Relaxed surfaces of VTiO3 (R-3)

Miller indices refer to the conventional cell with roughly a = 5.0 Å, c = 13.9 Å. A slab's termination, or an adsorbate's site, needn't be the most stable one. Unless it was free, the lattice is the bulk crystal's, which may come from another functional.

A (01-12) slab with H added as an adsorbate (HO72Ti24V24), relaxed in RPBE with the first 64 atoms held:
121
Lattice="10.2069 0 0 0 11.1338 0 0 0 24.6003" pbc="T T F"
O 1.759 0.351 6.131
O 6.862 0.351 6.131
O 1.759 5.917 6.131
O 6.862 5.917 6.131
O 0.896 3.184 6.237
O 5.999 3.184 6.237
O 0.896 8.751 6.237
O 5.999 8.751 6.237
V 0.168 1.36 6.715
V 5.271 1.36 6.715
Ti 2.39 4.191 6.691
Ti 7.493 4.191 6.691
V 0.168 6.927 6.715
V 5.271 6.927 6.715
Ti 2.39 9.757 6.691
Ti 7.493 9.757 6.691
O 3.553 2.575 7.164
O 8.657 2.575 7.164
O 4.135 5.262 7.233
O 9.239 5.262 7.233
O 3.553 8.141 7.164
O 8.657 8.141 7.164
O 4.135 10.829 7.233
O 9.239 10.829 7.233
V 2.559 0.909 7.949
V 7.662 0.909 7.949
V 2.559 6.475 7.949
V 7.662 6.475 7.949
Ti 5.031 3.704 7.985
Ti 10.134 3.704 7.985
Ti 5.031 9.271 7.985
Ti 10.134 9.271 7.985
O 0.779 1.833 8.538
O 5.882 1.833 8.538
O 1.724 4.581 8.459
O 6.827 4.581 8.459
O 0.779 7.4 8.538
O 5.882 7.4 8.538
O 1.724 10.148 8.459
O 6.827 10.148 8.459
O 4.339 3.702 9.833
O 9.442 3.702 9.833
O 4.339 9.268 9.833
O 9.442 9.268 9.833
O 3.385 0.959 9.909
O 8.488 0.959 9.909
O 3.385 6.526 9.909
O 8.488 6.526 9.909
Ti 5.092 1.79 10.325
Ti 10.195 1.79 10.325
Ti 5.092 7.357 10.325
Ti 10.195 7.357 10.325
V 2.566 4.656 10.368
V 7.67 4.656 10.368
V 2.566 10.222 10.368
V 7.67 10.222 10.368
O 0.968 0.265 11.026
O 6.071 0.265 11.026
O 0.968 5.832 11.026
O 6.071 5.832 11.026
O 1.584 2.962 11.074
O 6.688 2.962 11.074
O 1.584 8.529 11.074
O 6.688 8.529 11.074
V 5.094 4.139 11.733
V 10.193 4.14 11.73
V 5.085 9.712 11.732
V 10.195 9.701 11.743
Ti 2.567 1.427 11.787
Ti 7.662 1.437 11.784
Ti 2.562 7.007 11.774
Ti 7.668 7.012 11.778
O 4.272 2.269 12.19
O 9.371 2.273 12.187
O 4.272 7.836 12.184
O 9.372 7.841 12.197
O 3.318 5.09 12.26
O 8.417 5.097 12.268
O 3.313 10.659 12.276
O 8.421 10.656 12.262
O 1.751 1.381 13.558
O 6.891 1.404 13.562
O 0.825 4.215 13.638
O 5.937 4.215 13.64
O 1.776 6.959 13.556
O 6.888 6.978 13.57
O 0.825 9.748 13.611
O 5.938 9.799 13.614
Ti 2.625 5.074 14.103
Ti 7.744 5.114 14.118
V 5.099 7.902 14.138
Ti 2.46 10.577 14.087
Ti 7.812 10.66 14.132
V 5.096 2.307 14.153
V 10.187 2.312 14.153
V 0.014 7.931 14.15
O 3.503 9.103 14.819
O 4.061 0.654 14.946
O 9.213 0.668 14.885
O 3.518 3.519 14.862
O 8.62 3.544 14.866
O 4.115 6.214 14.912
O 9.206 6.239 14.943
O 8.639 9.099 14.915
Ti 5.244 10.235 15.342
V 2.369 1.852 15.381
V 7.486 1.876 15.391
Ti 0.166 4.613 15.407
Ti 5.269 4.608 15.398
V 2.428 7.422 15.364
V 7.446 7.465 15.414
O 6.76 0.052 15.824
O 1.672 5.611 15.848
O 1.62 0.035 15.881
O 6.754 5.633 15.863
O 5.869 8.474 15.942
Ti 0.084 10.135 15.871
O 0.797 2.882 15.954
O 5.906 2.88 15.962
O 0.871 8.447 15.977
H 9.566 10.334 17.443

A (01-12) slab with H added as an adsorbate (HO72Ti24V24, net moment 1 μB), relaxed in RPBE with the first 64 atoms held:
121
Lattice="10.2069 0 0 0 11.1338 0 0 0 24.6003" pbc="T T F"
O 1.759 0.351 6.131
O 6.862 0.351 6.131
O 1.759 5.917 6.131
O 6.862 5.917 6.131
O 0.896 3.184 6.237
O 5.999 3.184 6.237
O 0.896 8.751 6.237
O 5.999 8.751 6.237
V 0.168 1.36 6.715
V 5.271 1.36 6.715
Ti 2.39 4.191 6.691
Ti 7.493 4.191 6.691
V 0.168 6.927 6.715
V 5.271 6.927 6.715
Ti 2.39 9.757 6.691
Ti 7.493 9.757 6.691
O 3.553 2.575 7.164
O 8.657 2.575 7.164
O 4.135 5.262 7.233
O 9.239 5.262 7.233
O 3.553 8.141 7.164
O 8.657 8.141 7.164
O 4.135 10.829 7.233
O 9.239 10.829 7.233
V 2.559 0.909 7.949
V 7.662 0.909 7.949
V 2.559 6.475 7.949
V 7.662 6.475 7.949
Ti 5.031 3.704 7.985
Ti 10.134 3.704 7.985
Ti 5.031 9.271 7.985
Ti 10.134 9.271 7.985
O 0.779 1.833 8.538
O 5.882 1.833 8.538
O 1.724 4.581 8.459
O 6.827 4.581 8.459
O 0.779 7.4 8.538
O 5.882 7.4 8.538
O 1.724 10.148 8.459
O 6.827 10.148 8.459
O 4.339 3.702 9.833
O 9.442 3.702 9.833
O 4.339 9.268 9.833
O 9.442 9.268 9.833
O 3.385 0.959 9.909
O 8.488 0.959 9.909
O 3.385 6.526 9.909
O 8.488 6.526 9.909
Ti 5.092 1.79 10.325
Ti 10.195 1.79 10.325
Ti 5.092 7.357 10.325
Ti 10.195 7.357 10.325
V 2.566 4.656 10.368
V 7.67 4.656 10.368
V 2.566 10.222 10.368
V 7.67 10.222 10.368
O 0.968 0.265 11.026
O 6.071 0.265 11.026
O 0.968 5.832 11.026
O 6.071 5.832 11.026
O 1.584 2.962 11.074
O 6.688 2.962 11.074
O 1.584 8.529 11.074
O 6.688 8.529 11.074
V 10.182 4.124 11.736
V 5.066 4.154 11.728
V 5.097 9.703 11.732
V 10.198 9.706 11.726
Ti 2.562 1.448 11.773
Ti 7.656 1.439 11.76
Ti 2.578 6.974 11.792
Ti 7.667 7.002 11.77
O 4.267 2.274 12.194
O 9.369 2.268 12.2
O 4.278 7.839 12.193
O 9.375 7.839 12.189
O 3.312 5.108 12.259
O 8.418 5.084 12.269
O 3.32 10.659 12.264
O 8.424 10.668 12.269
O 1.78 1.411 13.564
O 6.88 1.414 13.556
O 0.807 4.217 13.608
O 5.921 4.234 13.637
O 1.777 6.971 13.581
O 6.889 6.961 13.556
O 0.836 9.796 13.637
O 5.957 9.786 13.636
V 10.185 2.337 14.118
Ti 7.707 5.069 14.107
V 0.009 7.918 14.137
Ti 2.632 10.638 14.093
Ti 7.745 10.688 14.113
V 5.095 2.353 14.155
Ti 2.541 5.102 14.194
V 5.125 7.885 14.154
O 4.144 0.648 14.907
O 8.638 3.541 14.913
O 3.518 3.555 14.897
O 9.22 6.254 14.913
O 3.547 9.111 14.87
O 8.634 9.13 14.867
O 9.212 0.689 14.971
O 4.115 6.249 14.97
V 2.538 1.823 15.355
V 7.447 1.904 15.382
Ti 0.136 4.747 15.355
Ti 5.252 4.662 15.403
V 2.411 7.454 15.41
V 7.504 7.45 15.372
Ti 0.176 10.182 15.412
Ti 5.289 10.17 15.398
O 1.681 0.069 15.86
O 6.767 0.074 15.866
O 6.783 5.621 15.86
O 1.655 5.674 15.946
O 5.877 2.903 15.974
O 0.806 8.476 15.972
O 5.926 8.455 15.974
O 0.822 2.846 16.095
H 0.348 2.317 16.757

A (01-12) slab with H added as an adsorbate (HO72Ti24V24, net moment 1 μB), relaxed in RPBE with the first 64 atoms held:
121
Lattice="10.2069 0 0 0 11.1338 0 0 0 24.6003" pbc="T T F"
O 1.759 0.351 6.131
O 6.862 0.351 6.131
O 1.759 5.917 6.131
O 6.862 5.917 6.131
O 0.896 3.184 6.237
O 5.999 3.184 6.237
O 0.896 8.751 6.237
O 5.999 8.751 6.237
V 0.168 1.36 6.715
V 5.271 1.36 6.715
Ti 2.39 4.191 6.691
Ti 7.493 4.191 6.691
V 0.168 6.927 6.715
V 5.271 6.927 6.715
Ti 2.39 9.757 6.691
Ti 7.493 9.757 6.691
O 3.553 2.575 7.164
O 8.657 2.575 7.164
O 4.135 5.262 7.233
O 9.239 5.262 7.233
O 3.553 8.141 7.164
O 8.657 8.141 7.164
O 4.135 10.829 7.233
O 9.239 10.829 7.233
V 2.559 0.909 7.949
V 7.662 0.909 7.949
V 2.559 6.475 7.949
V 7.662 6.475 7.949
Ti 5.031 3.704 7.985
Ti 10.134 3.704 7.985
Ti 5.031 9.271 7.985
Ti 10.134 9.271 7.985
O 0.779 1.833 8.538
O 5.882 1.833 8.538
O 1.724 4.581 8.459
O 6.827 4.581 8.459
O 0.779 7.4 8.538
O 5.882 7.4 8.538
O 1.724 10.148 8.459
O 6.827 10.148 8.459
O 4.339 3.702 9.833
O 9.442 3.702 9.833
O 4.339 9.268 9.833
O 9.442 9.268 9.833
O 3.385 0.959 9.909
O 8.488 0.959 9.909
O 3.385 6.526 9.909
O 8.488 6.526 9.909
Ti 5.092 1.79 10.325
Ti 10.195 1.79 10.325
Ti 5.092 7.357 10.325
Ti 10.195 7.357 10.325
V 2.566 4.656 10.368
V 7.67 4.656 10.368
V 2.566 10.222 10.368
V 7.67 10.222 10.368
O 0.968 0.265 11.026
O 6.071 0.265 11.026
O 0.968 5.832 11.026
O 6.071 5.832 11.026
O 1.584 2.962 11.074
O 6.688 2.962 11.074
O 1.584 8.529 11.074
O 6.688 8.529 11.074
V 5.09 4.139 11.732
V 10.194 4.142 11.728
V 5.091 9.706 11.735
V 10.2 9.706 11.736
Ti 2.547 1.444 11.807
Ti 7.665 1.433 11.767
Ti 2.563 7.006 11.776
Ti 7.667 7.002 11.777
O 4.272 2.267 12.192
O 9.369 2.274 12.182
O 4.271 7.837 12.191
O 9.375 7.836 12.192
O 3.32 5.09 12.265
O 8.417 5.09 12.27
O 3.315 10.668 12.267
O 8.424 10.657 12.263
O 1.767 1.39 13.554
O 6.884 1.389 13.555
O 0.839 4.212 13.621
O 1.783 6.954 13.558
O 6.875 6.96 13.564
O 0.841 9.781 13.641
O 5.937 9.778 13.648
O 5.914 4.208 13.658
V 0.005 2.313 14.113
V 5.109 2.308 14.138
Ti 2.663 5.071 14.118
Ti 7.698 5.076 14.112
V 0.01 7.889 14.146
Ti 7.741 10.645 14.111
Ti 2.646 10.721 14.113
V 5.091 7.89 14.155
O 4.127 0.654 14.922
O 9.222 0.651 14.919
O 3.502 3.483 14.866
O 8.639 3.528 14.855
O 4.111 6.207 14.925
O 9.207 6.218 14.931
O 3.521 9.126 14.862
O 8.639 9.097 14.874
V 7.518 1.862 15.366
Ti 0.154 4.636 15.363
V 2.408 7.437 15.373
V 7.491 7.425 15.388
Ti 0.181 10.167 15.404
Ti 5.277 10.171 15.425
Ti 5.262 4.565 15.458
V 2.362 1.88 15.684
O 1.663 5.607 15.835
O 6.782 0.043 15.85
O 1.674 0.074 15.881
O 5.948 2.866 15.948
O 6.754 5.605 15.863
O 0.815 2.876 15.954
O 5.903 8.441 15.971
O 0.82 8.451 15.958
H 2.963 2.054 17.229

A (01-12) slab with N added as an adsorbate (NO72Ti24V24, net moment 3 μB), relaxed in RPBE with the first 64 atoms held:
121
Lattice="10.2069 0 0 0 11.1338 0 0 0 24.6003" pbc="T T F"
O 1.759 0.351 6.131
O 6.862 0.351 6.131
O 1.759 5.917 6.131
O 6.862 5.917 6.131
O 0.896 3.184 6.237
O 5.999 3.184 6.237
O 0.896 8.751 6.237
O 5.999 8.751 6.237
V 0.168 1.36 6.715
V 5.271 1.36 6.715
Ti 2.39 4.191 6.691
Ti 7.493 4.191 6.691
V 0.168 6.927 6.715
V 5.271 6.927 6.715
Ti 2.39 9.757 6.691
Ti 7.493 9.757 6.691
O 3.553 2.575 7.164
O 8.657 2.575 7.164
O 4.135 5.262 7.233
O 9.239 5.262 7.233
O 3.553 8.141 7.164
O 8.657 8.141 7.164
O 4.135 10.829 7.233
O 9.239 10.829 7.233
V 2.559 0.909 7.949
V 7.662 0.909 7.949
V 2.559 6.475 7.949
V 7.662 6.475 7.949
Ti 5.031 3.704 7.985
Ti 10.134 3.704 7.985
Ti 5.031 9.271 7.985
Ti 10.134 9.271 7.985
O 0.779 1.833 8.538
O 5.882 1.833 8.538
O 1.724 4.581 8.459
O 6.827 4.581 8.459
O 0.779 7.4 8.538
O 5.882 7.4 8.538
O 1.724 10.148 8.459
O 6.827 10.148 8.459
O 4.339 3.702 9.833
O 9.442 3.702 9.833
O 4.339 9.268 9.833
O 9.442 9.268 9.833
O 3.385 0.959 9.909
O 8.488 0.959 9.909
O 3.385 6.526 9.909
O 8.488 6.526 9.909
Ti 5.092 1.79 10.325
Ti 10.195 1.79 10.325
Ti 5.092 7.357 10.325
Ti 10.195 7.357 10.325
V 2.566 4.656 10.368
V 7.67 4.656 10.368
V 2.566 10.222 10.368
V 7.67 10.222 10.368
O 0.968 0.265 11.026
O 6.071 0.265 11.026
O 0.968 5.832 11.026
O 6.071 5.832 11.026
O 1.584 2.962 11.074
O 6.688 2.962 11.074
O 1.584 8.529 11.074
O 6.688 8.529 11.074
V 5.091 4.138 11.736
V 10.193 4.144 11.729
V 5.091 9.706 11.735
V 10.2 9.708 11.738
Ti 7.668 1.434 11.766
Ti 2.537 1.452 11.813
Ti 2.561 7.005 11.779
Ti 7.668 7.003 11.778
O 4.271 2.266 12.193
O 9.37 2.273 12.177
O 4.271 7.836 12.192
O 9.375 7.837 12.194
O 3.316 5.086 12.266
O 8.417 5.089 12.271
O 3.318 10.662 12.274
O 8.422 10.657 12.266
O 1.748 1.363 13.504
O 6.879 1.392 13.554
O 0.842 4.208 13.618
O 1.785 6.952 13.564
O 6.883 6.963 13.568
O 5.918 4.214 13.664
O 0.842 9.79 13.651
O 5.929 9.782 13.654
V 0.012 2.298 14.112
V 5.108 2.319 14.139
Ti 2.669 5.067 14.121
Ti 7.711 5.075 14.117
Ti 7.73 10.644 14.113
Ti 2.653 10.725 14.108
V 0.01 7.894 14.153
V 5.093 7.891 14.152
O 9.221 0.645 14.917
O 4.093 0.673 14.927
O 3.519 3.497 14.907
O 8.654 3.525 14.86
O 4.113 6.211 14.921
O 9.221 6.21 14.928
O 3.521 9.126 14.853
O 8.641 9.103 14.879
V 7.528 1.861 15.362
Ti 0.175 4.61 15.37
V 2.403 7.436 15.379
V 7.506 7.426 15.391
Ti 0.191 10.179 15.41
Ti 5.273 10.164 15.438
Ti 5.275 4.568 15.473
O 1.683 0.076 15.846
O 6.769 0.053 15.846
O 1.664 5.609 15.839
O 0.838 2.843 15.907
O 5.971 2.875 15.942
O 6.766 5.613 15.867
V 2.531 1.928 15.981
O 5.912 8.447 15.969
O 0.818 8.455 15.962
N 3.053 2.052 17.451
